Relaxed point defects in TaNbC2 (R-3m)

Each is one defect in a periodic cell, named by the atoms that it adds and removes. Nearby atoms may have rearranged, and its site needn't be the most stable one. Unless it was free, the lattice is the bulk crystal's, which may come from another functional.

One interstitial H atom (C6HNb3Ta3), relaxed in r2SCAN with the lattice free:
13
Lattice="-4.8112 -2.769 -0.0061 0 -5.538 -0.0122 0 -1.8346 5.1785" pbc="T T T"
Ta -3.208 -5.559 0.094
C -3.208 -7.392 1.248
C -4.773 -4.628 1.27
C -1.642 -4.628 1.27
Nb -1.451 -6.571 2.515
Nb -0.153 -3.802 2.521
Nb -3.208 -3.514 2.566
H -3.208 -5.541 2.84
C -0.001 -5.537 3.908
C -1.604 -2.768 3.914
C -3.208 -5.54 3.962
Ta -1.569 -4.611 5.138
Ta -0.035 -1.842 5.144
